Relaxed structures: ReSi3 on amorphous HfO2

The learned potential PET-MAD made the oxide and the electrode by melting and quenching. DFT then relaxed the atoms toward forces of 0.1 eV/Å.

A periodic stack of oxide and electrode (Hf42O84Re22Si64), relaxed in r2SCAN:
212
Lattice="10.5 0 0 0 10.5 0 0 0 27.2894" pbc="T T T"
O 8.694 2.849 0.171
Hf 3.834 5.629 0.22
Hf 5.329 10.47 0.387
O 1.053 2.039 0.938
O 6.891 9.032 0.917
Hf 6.858 6.905 1.101
O 0.068 7.576 1.184
O 0.44 4.54 1.516
O 8.866 0.552 1.636
O 3.276 4.115 1.657
O 5.39 5.668 1.653
O 2.939 6.739 1.72
O 1.753 9.874 1.701
O 4.473 9.332 1.819
Hf 10.264 9.461 2.029
O 5.943 0.956 2.124
O 8.524 6.365 2.321
Hf 1.735 3.166 2.487
Hf 0.011 6.097 2.664
Hf 2.977 8.553 2.82
O 6.482 7.562 3.039
Hf 6.688 9.548 3.006
Hf 4.07 5.313 3.187
Hf 8.889 1.744 3.347
O 8.709 8.848 3.28
O 5.368 3.565 3.476
O 0.959 7.759 3.535
Hf 4.793 1.63 3.649
O 0.059 2.903 3.649
O 10.41 0.229 3.682
O 2.764 1.811 3.68
O 2.014 4.877 3.83
O 4.064 7.196 4.058
O 7.973 3.357 4.22
O 7.628 0.52 4.266
Hf 8.058 7.053 4.339
O 5.095 10.195 4.274
O 9.587 5.512 4.416
O 2.299 9.647 4.581
Hf 1.184 1.006 5.067
O 4.246 4.796 5.238
Hf 6.297 3.851 5.311
O 6.569 5.951 5.289
O 7.12 8.821 5.306
O 9.592 1.592 5.5
O 5.538 1.91 5.546
Hf 9.722 3.698 5.535
Hf 1.14 8.26 5.515
O 9.593 8.005 5.57
Hf 8.932 9.976 5.562
O 1.295 2.927 5.908
Hf 2.282 4.717 5.926
O 2.448 6.823 6.046
Hf 4.657 6.855 6.009
Hf 5.82 10.232 6.163
O 0.437 10.056 6.301
O 0.332 5.188 6.644
O 4.694 8.706 6.555
O 7.939 3.563 6.759
O 7.759 10.484 7.245
Si 3.923 4.951 8.077
Si 3.582 0.411 8.232
Si 7.439 3.087 8.327
Si 0.579 5.546 8.288
Si 6.145 5.399 8.647
Si 8.184 0.059 8.936
Si 6.563 7.835 9.14
Si 5.647 1.667 9.236
Si 9.315 6.68 9.227
Si 0.618 3.327 9.277
Si 2.233 7.026 9.279
Si 4.934 9.527 9.851
Re 2.287 9.582 9.86
Re 9.071 2.215 9.997
Si 8.415 4.627 9.95
Si 10.374 10.326 10.039
Si 2.377 1.707 10.052
Re 4.111 5.621 10.337
Re 8.558 8.581 10.357
Si 4.319 3.134 10.513
Si 0.428 7.98 10.719
Si 2.119 4.412 10.896
Re 6.761 0.264 10.994
Si 3.575 7.912 11.174
Si 6.319 5.52 11.402
Re 5.985 7.893 11.569
Si 10.397 3.277 11.741
Re 1 1.009 12.043
Si 6.713 2.413 11.958
Si 8.979 0.842 12.229
Si 8.321 6.898 12.243
Re 8.227 4.289 12.269
Si 1.963 9.326 12.41
Si 3.414 1.74 12.559
Si 4.821 10.207 12.558
Re 4.925 3.947 12.827
Si 7.558 9.303 12.808
Si 3.218 5.771 12.859
Re 10.003 8.906 12.887
Re 1.879 3.708 13.197
Si 10.433 5.104 13.359
Si 5.623 6.447 13.608
Re 3.717 8.056 13.592
Re 9.846 2.441 14.014
Si 1.643 1.396 14.416
Re 9.606 6.983 14.64
Si 5.76 2.729 14.737
Si 8.42 4.701 14.73
Si 1.38 8.368 14.653
Si 10.131 0.052 14.794
Si 7.823 1.513 14.97
Si 3.607 4.069 14.97
Si 5.274 9.511 15.011
Re 7.885 9.46 15.28
Re 1.998 5.936 15.374
Si 7.2 6.927 15.409
Si 0.884 3.58 15.6
Si 4.229 7.256 15.88
Si 3.853 0.624 16.017
Si 6.621 4.543 16.368
Si 9.847 8.576 16.493
Si 10.27 5.583 16.602
Re 1.477 10.248 16.598
Re 9.005 3.352 16.699
Si 2.092 2.156 16.986
Re 4.573 2.862 16.95
Si 2.132 7.852 17.005
Si 6.532 8.829 17.136
Si 3.643 5.32 17.212
Si 8.05 0.416 17.252
Re 4.208 9.113 17.496
Si 10.213 1.242 17.581
Si 6.861 2.359 17.554
Re 5.936 6.51 17.709
Re 1.414 5.913 18.379
Si 4.695 0.82 18.463
Si 0.256 3.513 18.513
Si 7.894 4.587 18.524
Si 10.028 7.559 18.625
Si 2.69 3.687 18.695
Si 0.315 9.835 18.822
Si 5.533 4.31 18.891
Si 2.602 10.274 19.022
Si 7.892 6.797 19.249
Si 2.766 7.851 19.373
Si 4.992 7.438 19.827
O 5.369 1.188 20.057
O 8.292 10.3 20.667
Hf 4.217 2.855 20.798
O 5.736 8.702 20.799
O 7.767 6.791 20.986
O 0.417 5.32 21.075
Hf 1.184 3.452 21.237
Hf 6.495 0.044 21.321
O 5.072 6.462 21.278
O 2.994 4.408 21.484
Hf 10.088 10.463 21.457
O 2.749 1.871 21.748
O 10.345 1.937 21.783
Hf 9.389 6.008 22.034
O 1.527 9.888 22.052
O 5.4 3.83 22.188
O 9.928 8.284 22.215
Hf 6.418 7.538 22.466
O 7.169 1.472 22.615
O 8.664 4.191 22.581
Hf 4.078 5.415 22.77
O 4.96 0.301 22.887
Hf 1.371 8.069 22.979
Hf 3.009 0.353 23.097
O 7.088 9.349 23.133
Hf 6.991 3.34 23.237
O 2.359 6.333 23.233
O 1.037 3.499 23.358
O 9.681 0.19 23.473
O 8.003 6.924 23.647
O 3.105 8.887 23.746
O 10.418 6.178 23.794
Hf 9.973 2.23 23.899
O 5.076 6.998 23.88
Hf 9.004 8.811 24.188
O 3.514 4.284 24.358
Hf 6.489 0.517 24.517
O 5.533 2.374 24.73
Hf 1.478 5.028 24.662
O 0.548 8.652 24.661
O 8.062 2.164 24.829
O 7.077 4.615 24.799
O 2.593 1.163 24.879
O 9.871 3.968 25.152
Hf 8.787 5.79 25.312
Hf 4.035 8.092 25.406
O 8.064 10.065 25.462
Hf 3.743 2.737 25.674
O 5.202 9.775 25.661
O 0.062 1.571 25.885
O 9.131 7.68 25.925
O 2.614 6.563 25.988
O 2.041 3.759 26.302
Hf 6.923 3.459 26.441
O 0.238 5.743 26.383
O 2.46 9.065 26.501
Hf 0.693 7.764 26.576
O 6.701 1.277 26.787
O 4.981 3.93 26.84
O 5.133 7.08 26.845
Hf 8.819 0.823 26.883
Hf 1.757 0.414 26.995
Hf 0.102 3.566 27.059
O 7.699 5.404 27.065
O 10.382 9.848 27.21
O 3.682 1.194 27.26

A periodic stack of oxide and electrode (Hf42O84Re22Si64), relaxed in r2SCAN:
212
Lattice="10.5 0 0 0 10.5 0 0 0 26.9005" pbc="T T T"
Hf 7.483 0.202 0.282
O 4.599 1.161 0.277
O 9.354 7.777 0.305
O 7.026 2.138 0.828
O 0.944 5.772 1
Hf 2.508 7.434 1.031
O 3.759 9.067 1.1
O 9.261 10.162 1.222
O 4.318 3.396 1.514
O 2.296 1.136 1.58
O 9.473 3.029 1.676
Hf 5.494 8.299 1.654
Hf 0.234 1.328 1.784
O 6.909 6.823 1.754
O 4.098 6.554 1.979
O 6.411 10.127 2.05
Hf 4.147 1.475 2.323
Hf 9.813 8.193 2.346
O 1.343 8.475 2.287
Hf 0.065 4.657 2.556
O 9.229 6.216 2.565
O 6.286 4.394 2.673
Hf 7.522 2.757 2.752
Hf 4.182 4.785 3.023
O 0.964 2.824 3.073
O 2.145 5.188 3.348
O 0.319 0.1 3.418
O 5.913 1.604 3.611
Hf 7.285 5.941 3.564
O 3.53 0.004 3.697
O 8.46 1.187 3.691
O 8.437 8.663 3.717
O 5.825 8.226 3.806
O 8.421 4.159 3.904
O 3.613 2.806 4.011
Hf 6.966 10.217 4.077
O 0.277 7.675 4.268
Hf 1.795 9.458 4.311
O 2.958 7.716 4.596
O 0.224 4.861 4.699
O 5.226 5.621 4.653
Hf 1.672 3.195 4.89
Hf 9.875 0.747 5.168
Hf 1.615 6.276 5.169
O 8.262 6.394 5.281
O 1.927 1.263 5.383
Hf 4.02 1.093 5.453
Hf 4.7 8.248 5.503
O 5.552 10.187 5.532
O 10.111 2.63 5.636
Hf 9.25 8.167 5.683
O 0.363 9.586 5.814
O 8.322 10.077 5.759
Hf 9.025 4.464 5.926
O 2.765 4.739 5.871
O 3.203 9.613 6.183
O 6.852 4.185 6.347
Hf 4.888 4.752 6.595
O 0.095 6.732 6.598
O 4.336 2.703 6.777
O 4.424 6.867 6.94
Si 3.029 10.19 7.811
Si 7.467 4.588 7.987
Si 10.482 6.041 8.171
Si 3.713 1.94 8.296
Si 10.335 3.671 8.276
Si 7.395 7.683 8.345
Si 4.072 6.808 8.705
Si 5.853 9.555 8.772
Si 2.114 5.398 8.896
Si 7.684 0.506 9.077
Si 1.38 9.397 9.08
Re 8.036 2.782 9.64
Re 1.795 3.022 9.647
Re 5.949 5.464 9.592
Si 10.232 7.828 9.562
Si 4.228 3.649 9.882
Re 3.734 9.07 9.947
Si 10.201 1.873 9.978
Re 5.339 1.339 10.238
Si 9.477 4.678 10.247
Re 8.302 8.969 10.388
Si 2.815 0.937 10.615
Si 2.026 7.095 10.56
Si 5.774 7.744 10.616
Si 0.002 10.085 10.838
Si 8.041 6.593 10.879
Si 6.298 3.456 11.088
Si 7.47 0.693 11.507
Si 4.106 5.417 11.674
Si 0.99 4.046 11.752
Si 4.929 10.187 11.859
Re 0.853 1.581 12.122
Si 9.04 2.908 12.149
Re 0.168 8.02 12.131
Re 3.32 3.132 12.187
Si 2.754 8.588 12.305
Re 6.235 6.083 12.515
Re 9.425 5.389 12.593
Re 2.004 5.956 12.849
Si 8.456 9.239 12.839
Si 5.417 3.904 13.184
Si 2.958 0.984 13.324
Si 0.57 10.046 13.505
Si 4.13 6.903 13.732
Re 8.738 0.975 13.809
Si 6.386 8.077 14.027
Si 9.155 7.316 14.072
Re 4.329 9.645 14.079
Si 7.642 5.169 14.2
Si 0.271 2.198 14.348
Si 7.11 2.5 14.431
Si 1.06 7.622 14.387
Si 2.635 3.812 14.476
Si 0.256 5.272 14.708
Si 6.495 0.131 14.841
Re 4.796 2.308 14.881
Re 2.675 5.96 15.695
Re 1.676 9.447 15.759
Si 3.73 8.081 15.881
Si 9.637 9.893 15.86
Si 4.519 4.454 16.041
Si 3.72 0.338 16.122
Si 9.022 2.467 16.124
Re 0.888 3.434 16.187
Re 7.007 4.15 16.277
Si 7.354 6.957 16.3
Re 9.901 7.363 16.366
Si 1.437 1.156 16.54
Re 5.827 8.879 16.544
Si 9.352 4.9 16.801
Si 5.836 2.125 17.195
Re 3.351 2.44 17.438
Si 1.625 7.447 17.452
Si 9.108 0.763 17.778
Si 6.914 0.022 17.974
Si 2.038 4.627 18.027
Si 3.747 6.188 17.96
Si 1.982 9.62 18.251
Si 4.912 4.129 18.374
Si 4.034 0.231 18.51
Si 10.446 5.93 18.633
Si 7.199 4.596 18.699
Si 5.266 7.791 18.748
Si 9.221 8.007 18.677
Si 10.414 9.965 19.277
Si 7.289 6.904 19.474
O 6.857 10.409 19.745
Hf 7.163 1.893 20.282
O 4.626 8.184 20.439
O 1.692 2.065 20.451
O 8.973 2.603 20.518
O 5.372 2.658 20.692
Hf 3.565 1.714 20.777
O 0.017 10.465 20.89
Hf 8.537 4.657 21.107
O 4.918 5.493 21.069
O 7.53 6.568 21.137
O 2.128 6.072 21.153
Hf 5.606 9.801 21.301
Hf 0.131 2.177 21.535
O 10.465 4.355 21.532
Hf 3.741 6.83 21.848
O 3.973 0.112 21.879
O 9.813 7.742 21.947
O 6.937 0.827 22.102
O 7.31 3.568 22.246
Hf 5.249 4.059 22.295
Hf 0.595 6.152 22.337
O 3.677 2.781 22.586
O 1.795 8.106 22.737
Hf 0.051 9.475 22.695
O 6.318 8.717 22.872
O 9.691 0.927 23.048
Hf 8.024 7.492 22.979
O 1.09 2.532 23.242
O 8.857 5.603 23.156
O 3.696 5.156 23.357
O 6.121 5.297 23.723
O 4.222 7.515 23.895
O 8.971 9.091 23.937
Hf 7.734 1.209 23.951
O 1.274 5.269 23.958
Hf 2.556 3.55 24.153
O 0.983 10.044 24.436
O 8.981 2.832 24.487
Hf 7.775 4.411 24.552
Hf 2.346 8.219 24.689
O 6.457 2.697 24.787
Hf 0.23 1.766 24.935
O 7.265 7.283 24.853
O 0.317 7.476 24.952
Hf 5.674 8.799 24.977
Hf 4.697 5.793 25.136
O 6.517 0.117 25.186
O 2.503 1.719 25.216
O 3.801 9.586 25.262
O 8.93 0.523 25.646
O 0.834 3.592 25.74
O 3.957 3.987 25.668
Hf 0.504 5.575 25.885
Hf 10.14 9.255 25.945
O 8.974 5.359 25.977
O 2.659 6.563 25.97
O 6.437 4.884 26.287
O 5.235 7.255 26.44
Hf 2.747 0.315 26.575
Hf 5.43 2.979 26.611
O 1.614 8.911 26.609
O 0.619 0.75 26.734
Hf 7.581 6.718 26.758
O 6.853 8.819 26.893

A periodic stack of oxide and electrode (Hf42O84Re22Si64), relaxed in r2SCAN:
212
Lattice="10.5 0 0 0 10.5 0 0 0 27.0073" pbc="T T T"
Hf 3.043 7.398 0.086
Hf 2.771 10.439 0.063
O 0.969 0.979 0.154
O 5.898 1.026 0.219
Hf 0.856 4.834 0.244
Hf 6.518 9.683 0.725
O 9.422 5.971 0.779
O 6.837 5.643 0.961
Hf 10.289 7.977 0.959
O 7.749 2.732 1.17
O 10.13 3.549 1.216
O 1.462 6.621 1.245
O 4.598 3.155 1.331
O 7.762 8.084 1.355
O 4.292 6.618 1.532
O 2.695 8.999 1.52
Hf 10.039 1.49 1.556
O 3.434 0.891 1.733
O 9.899 9.902 1.654
O 2.23 4.197 1.797
Hf 8.361 4.54 1.978
Hf 5.934 1.846 2.135
O 5.342 8.958 2.203
O 7.321 0.241 2.28
Hf 6.245 7.067 2.501
O 1.072 1.759 2.752
Hf 2.921 2.615 2.829
Hf 3.051 5.828 2.952
O 10.079 7.823 2.986
Hf 3.646 9.713 3.191
O 7.211 5.561 3.423
Hf 8.722 9.596 3.37
O 9.385 1.178 3.575
O 6.667 3.126 3.558
O 4.814 1.077 3.69
O 3.961 4.152 3.724
O 9.248 3.925 3.82
O 2.714 7.797 3.908
O 7.406 8.184 4.028
O 1.344 5.705 4.102
O 4.919 6.528 4.117
O 2.312 0.127 4.356
Hf 0.744 7.754 4.652
Hf 0.713 1.058 4.794
Hf 8.113 2.33 4.77
O 1.734 3.029 4.826
Hf 5.789 4.643 4.792
O 10.28 9.605 4.836
O 7.268 0.555 4.894
Hf 0.144 4.556 5.147
O 4.566 9.265 5.123
O 9.794 6.469 5.431
Hf 5.423 0.508 5.671
Hf 7.863 7.155 5.741
Hf 4.013 7.382 5.845
O 9.724 2.47 6.044
O 7.071 5.46 6.003
O 4.082 5.204 6.109
O 4.289 2.111 6.172
O 6.779 3.066 6.189
O 1.952 7.597 6.426
Hf 3.023 3.523 6.524
O 5.769 7.44 6.838
O 1.044 4.493 6.971
Si 7.616 9.582 7.211
Si 1.411 1.28 7.707
Si 9.6 2.138 7.843
Si 7.048 3.16 7.867
Si 1.847 7.893 8.161
Si 8.629 7.345 8.304
Si 5.675 10.401 8.439
Si 0.713 3.692 8.46
Si 5.988 7.195 8.533
Si 3.308 9.775 8.486
Si 9.512 10.165 8.455
Re 7.642 1.21 8.955
Si 7.199 5.206 9.082
Si 3.717 6.803 9.241
Si 3.318 4.321 9.275
Re 7.294 8.97 9.633
Re 10.391 8.239 9.677
Si 2.491 1.021 9.848
Si 9.519 5.866 10.248
Si 5.512 1.468 10.499
Re 1.146 4.638 10.6
Si 5.186 9.593 10.614
Si 0.495 10.358 10.722
Re 2.685 9.011 10.785
Si 8.102 2.425 10.889
Si 5.272 4.522 10.919
Re 3.593 2.765 11.364
Si 1.151 7.122 11.434
Si 6.688 7.379 11.541
Si 1.217 2.463 11.582
Re 7.538 4.83 11.621
Si 8.866 9.11 11.563
Si 4.061 7.064 11.658
Si 9.83 3.867 11.947
Re 7.103 0.296 12.023
Si 3.349 0.303 12.205
Si 2.797 5.145 12.238
Re 9.869 1.247 12.43
Re 4.929 8.879 12.906
Si 1.145 9.957 13.028
Si 7.164 2.619 13.113
Si 8.948 6.332 13.113
Re 5.101 1.337 13.541
Re 0.811 5.925 13.51
Si 4.028 3.532 13.635
Re 7.74 8.331 13.661
Re 2.111 1.614 13.888
Si 6.887 5.455 14.041
Re 8.949 4.005 14.203
Si 3.181 6.726 14.166
Si 10.403 8.164 14.232
Si 8.356 0.123 14.27
Si 3.729 9.95 14.646
Si 10.216 1.797 14.73
Si 0.983 3.861 14.746
Si 5.682 7.596 14.915
Si 5.545 2.809 15.297
Re 4.842 5.192 15.327
Si 1.354 0.249 15.937
Si 3.062 3.474 15.929
Si 0.971 6.448 15.916
Si 8.615 8.645 15.921
Si 8.013 2.737 16.083
Si 2.706 8.212 16.167
Re 3.739 1.183 16.294
Re 9.139 0.634 16.564
Si 9.495 4.714 16.587
Si 3.147 5.859 16.923
Re 0.407 8.676 16.932
Re 4.796 7.577 17.34
Si 5.16 9.948 17.276
Si 6.95 0.896 17.5
Re 1.337 4.327 17.492
Re 5.801 3.114 17.564
Si 5.773 5.458 17.667
Si 7.143 7.768 17.796
Si 10.032 2.604 17.861
Si 2.069 1.894 17.997
Si 8.846 9.303 18.175
Si 8.586 6.001 18.437
Si 8.001 3.706 18.485
Si 0.402 6.506 18.479
Si 3.525 3.804 18.649
Si 4.5 1.374 18.713
Si 1.426 10.127 18.688
Si 3.343 8.678 18.831
O 0.861 6.72 20.224
O 3.614 4.338 20.308
O 0.759 10.136 20.288
O 3.399 8.103 20.487
O 6.404 6.524 20.59
O 1.227 2.83 20.908
O 6.836 2.777 20.962
Hf 4.796 2.695 21.098
Hf 7.561 4.857 21.135
Hf 4.38 6.243 21.083
Hf 1.105 4.764 21.169
O 6.092 9.766 21.236
Hf 0.382 8.335 21.336
O 8.976 8.586 21.348
O 9.586 5.009 21.522
Hf 4.214 9.655 21.616
O 3.42 1.079 21.744
Hf 0.926 1.151 21.769
Hf 7.131 8.078 21.769
O 5.491 4.706 22.094
O 9.495 1.328 22.194
O 2.707 5.8 22.241
O 4.932 7.653 22.529
Hf 7.617 1.828 22.591
O 1.621 9.47 22.572
O 7.72 6.219 22.756
O 5.367 2.124 23.022
O 7.862 3.676 23.203
O 0.801 4.497 23.224
O 0.113 7.376 23.228
O 1.696 1.877 23.532
O 4.439 9.96 23.636
Hf 9.591 5.571 23.665
O 7.085 8.747 23.669
Hf 3.649 1.282 23.923
Hf 6.183 4.694 24.096
Hf 2.333 5.4 24.305
O 7.421 0.93 24.4
O 3.996 4.196 24.385
Hf 1.187 8.767 24.495
Hf 5.167 8.255 24.585
O 10.22 10.237 24.583
O 2.923 7.43 24.732
Hf 8.365 9.631 25.026
O 2.254 10.46 25.026
O 5.774 6.373 25.135
O 8.19 5.323 25.154
Hf 0.66 1.683 25.297
O 0.526 5.756 25.381
O 9.405 2.424 25.727
O 6.046 3.463 25.737
O 3.738 1.678 25.912
O 1.714 3.37 25.986
O 9.264 8.019 26.035
O 6.712 8.55 26.026
Hf 7.472 2.025 26.183
Hf 3.992 3.579 26.448
O 2.976 5.432 26.447
O 4.265 8.993 26.414
Hf 7.675 6.696 26.487
O 1.329 8.626 26.573
O 8.221 0.147 26.737

A periodic stack of oxide and electrode (Hf42O84Re22Si64), relaxed in r2SCAN:
212
Lattice="10.5 0 0 0 10.5 0 0 0 27.2148" pbc="T T T"
O 5.389 0.672 0.023
Hf 3.855 2.102 0.246
Hf 3.615 7.474 0.273
Hf 7.811 7.401 0.427
O 1.869 1.527 0.717
O 9.532 6.136 0.771
O 7.744 10.292 0.828
O 9.716 3.097 1.12
O 4.563 5.875 1.062
O 3.511 9.396 1.067
O 1.855 6.817 1.252
O 5.94 8.042 1.329
Hf 7.874 1.902 1.408
O 5.124 3.351 1.386
O 7.165 5.623 1.531
Hf 5.586 10.046 1.616
O 1.117 9.643 1.698
Hf 9.636 9.682 1.841
Hf 9.083 4.788 2.139
O 3.856 1.387 2.271
O 8.439 8.096 2.358
O 2.451 3.864 2.511
O 9.219 0.932 2.689
O 6.494 0.996 2.722
O 7.767 3.342 2.794
Hf 5.705 6.356 2.8
Hf 2.578 10.413 2.924
Hf 2.138 5.906 3.002
Hf 4.297 3.252 3.28
O 0.265 4.854 3.35
O 3.826 6.948 3.382
O 4.642 9.788 3.462
O 1.509 1.282 3.927
O 5.75 4.646 3.904
O 8.456 5.732 3.946
O 10.056 9.333 4.013
Hf 1.192 3.2 4.199
O 6.202 7.603 4.325
Hf 8.197 8.075 4.339
O 1.162 6.861 4.492
O 9.715 2.828 4.6
O 2.405 9.206 4.634
Hf 5.927 0.575 4.748
Hf 9.269 0.825 4.73
O 3.041 4.441 4.722
O 4.795 2.177 4.826
Hf 7.486 3.769 4.806
O 7.693 9.931 4.791
Hf 4.279 8.372 5.017
O 7.501 1.837 5.346
Hf 9.975 5.547 5.477
Hf 0.741 8.519 5.674
O 9.373 7.501 5.81
O 0.951 4.16 6.021
O 5.101 9.8 6
O 10.338 0.007 6.32
O 8.411 4.66 6.275
O 3.869 6.886 6.389
Hf 2.624 5.153 6.606
O 0.852 6.527 6.923
Si 10.497 0.144 8.01
Si 4.054 3.07 7.959
Si 4.563 7.142 8.044
Si 1.91 9.14 8.432
Si 5.881 5.092 8.453
Si 2.315 1.088 8.594
Si 0.524 6.73 8.626
Si 7.976 9.816 8.778
Si 4.721 0.757 8.947
Si 10.373 3.008 9.051
Si 7.697 7.499 9.112
Si 2.716 6.108 9.227
Re 5.716 9.013 9.255
Re 10.023 8.684 9.522
Si 9.589 5.132 9.687
Re 9.248 1.043 9.902
Re 5.593 3.118 9.927
Si 6.804 0.96 10.145
Si 3.16 3.883 10.112
Si 8.116 3.125 10.318
Re 7.299 5.459 10.327
Re 1.547 2.194 10.636
Re 3.14 10.124 10.551
Si 0.741 10.362 10.78
Si 4.008 7.898 10.853
Si 6.376 7.734 11.188
Si 3.961 1.855 11.3
Si 1.462 8.111 11.274
Si 0.823 4.378 11.363
Si 8.947 7.37 11.369
Re 2.83 5.801 11.604
Re 7.714 9.742 11.593
Si 5.1 4.725 11.721
Si 9.653 0.823 12.334
Si 5.547 0.277 12.482
Re 9.342 5.255 12.549
Si 7.846 3.208 12.796
Si 7.031 5.9 12.939
Si 3.772 9.291 12.93
Si 1.294 1.881 12.998
Re 4.909 7.072 13.011
Si 0.946 6.27 13.05
Si 3.21 3.757 13.203
Re 1.286 9.814 13.233
Re 5.503 2.61 13.279
Si 9.417 8.956 13.382
Si 6.623 8.68 13.579
Si 7.661 0.779 13.921
Re 9.654 2.523 14.175
Si 5.133 5.009 14.33
Re 2.751 5.801 14.647
Re 7.546 4.468 14.912
Si 10.1 4.949 14.903
Si 1.522 3.281 14.964
Si 1.891 8.041 14.983
Si 10.026 0.246 15.117
Si 4.358 1.526 15.203
Si 2.135 0.252 15.257
Si 4.405 7.624 15.344
Re 8.095 9.145 15.427
Si 7.475 6.719 15.869
Si 5.919 3.193 16.043
Si 8.803 2.934 16.438
Si 6.205 10.005 16.36
Si 2.947 4.549 16.675
Re 5.257 5.577 16.692
Re 3.902 9.928 16.685
Re 2.531 2.097 16.877
Re 1.183 6.483 16.977
Si 9.546 7.757 17
Re 9.231 5.26 17.267
Si 1.637 8.816 17.341
Si 0.559 0.556 17.38
Si 4.875 1.668 17.611
Si 0.789 4.146 17.908
Si 4.766 7.911 17.91
Si 8.161 9.562 17.999
Si 8.903 1.339 18.193
Si 7.146 6.109 18.291
Si 3.232 6.266 18.414
Si 5.826 3.883 18.487
Si 2.746 0.285 18.632
Si 8.156 3.878 19.009
Si 6.681 8.248 19.321
Si 1.994 2.845 19.397
Si 3.831 4.267 19.618
O 0.765 9.136 20.538
O 8.258 3.805 20.712
Hf 1.376 0.439 20.938
O 6.361 8.594 20.95
Hf 8.128 1.579 21.052
O 2.278 6.175 21.213
O 3.791 8.545 21.239
O 8.362 10.171 21.223
O 6.033 1.262 21.28
O 6.237 5.83 21.296
Hf 4.398 6.655 21.33
O 10.177 1.493 21.408
O 3.955 4.31 21.38
Hf 0.625 7.376 21.39
O 9.026 7.358 21.493
O 3.378 0.921 21.829
Hf 1.806 4.325 22.041
Hf 8.059 5.548 22.003
Hf 4.881 9.94 22.029
O 10.451 5.339 22.133
Hf 4.877 2.606 22.294
Hf 8.027 8.822 22.552
O 1.218 0.23 22.947
O 8.189 1.884 23.058
O 1.234 7.994 23.085
O 0.64 3.143 23.303
O 6.047 3.568 23.45
O 4.381 6.84 23.378
O 7.449 6.963 23.41
Hf 10.137 1.384 23.533
O 3.188 3.019 23.512
O 6.177 9.232 23.55
O 4.947 1.085 23.792
O 8.377 4.536 23.799
O 2.049 5.347 23.793
O 3.574 9.531 23.809
Hf 2.764 0.964 23.971
O 9.144 9.894 24.036
Hf 10.281 4.816 24.282
Hf 2.688 7.668 24.299
Hf 7.408 2.802 24.747
Hf 6.072 7.119 24.802
O 10.251 6.71 24.903
Hf 3.393 4.439 25.102
O 9.471 2.561 25.236
O 1.058 1.09 25.27
Hf 5.323 10.252 25.29
O 7.151 0.838 25.375
O 5.019 5.542 25.538
O 4.555 8.264 25.809
O 3.385 0.515 25.933
O 4.923 3.164 26.001
O 2.628 6.256 26.018
O 7.09 8.666 25.981
Hf 8.592 10.043 25.968
O 1.771 8.475 26.1
O 0.346 4.636 26.245
O 7.213 6.11 26.239
O 2.455 3.315 26.413
Hf 0.513 6.704 26.685
Hf 0.447 2.656 26.771
O 7.401 3.168 26.941
Hf 1.61 10.306 26.936
O 9.557 8.469 27.123
O 10.051 0.482 27.179
Hf 5.952 4.613 27.154
